Relaxed crystal structures

LiAuSe2 (C2/m), relaxed in r2SCAN+rVV10:
{"group": "C2/m", "cell": {"a": 7.923, "b": 3.73, "c": 6.547, "beta": 116.41}, "sites": [["Li", "2a", 0, 0, 0], ["Au", "2c", 0, 0, 0.5], ["Se", "4i", 0.37, 0, 0.2206]]}

KAgSe2 (Pmmm), relaxed in r2SCAN+rVV10:
{"group": "Pmmm", "cell": {"a": 4.053, "b": 4.754, "c": 5.908}, "sites": [["K", "1a", 0, 0, 0], ["Ag", "1g", 0, 0.5, 0.5], ["Se", "2t", 0.5, 0.5, 0.231]]}

KCuSe2 (Pmmm), relaxed in r2SCAN+rVV10:
{"group": "Pmmm", "cell": {"a": 3.715, "b": 4.807, "c": 5.925}, "sites": [["K", "1a", 0, 0, 0], ["Cu", "1g", 0, 0.5, 0.5], ["Se", "2t", 0.5, 0.5, 0.2526]]}
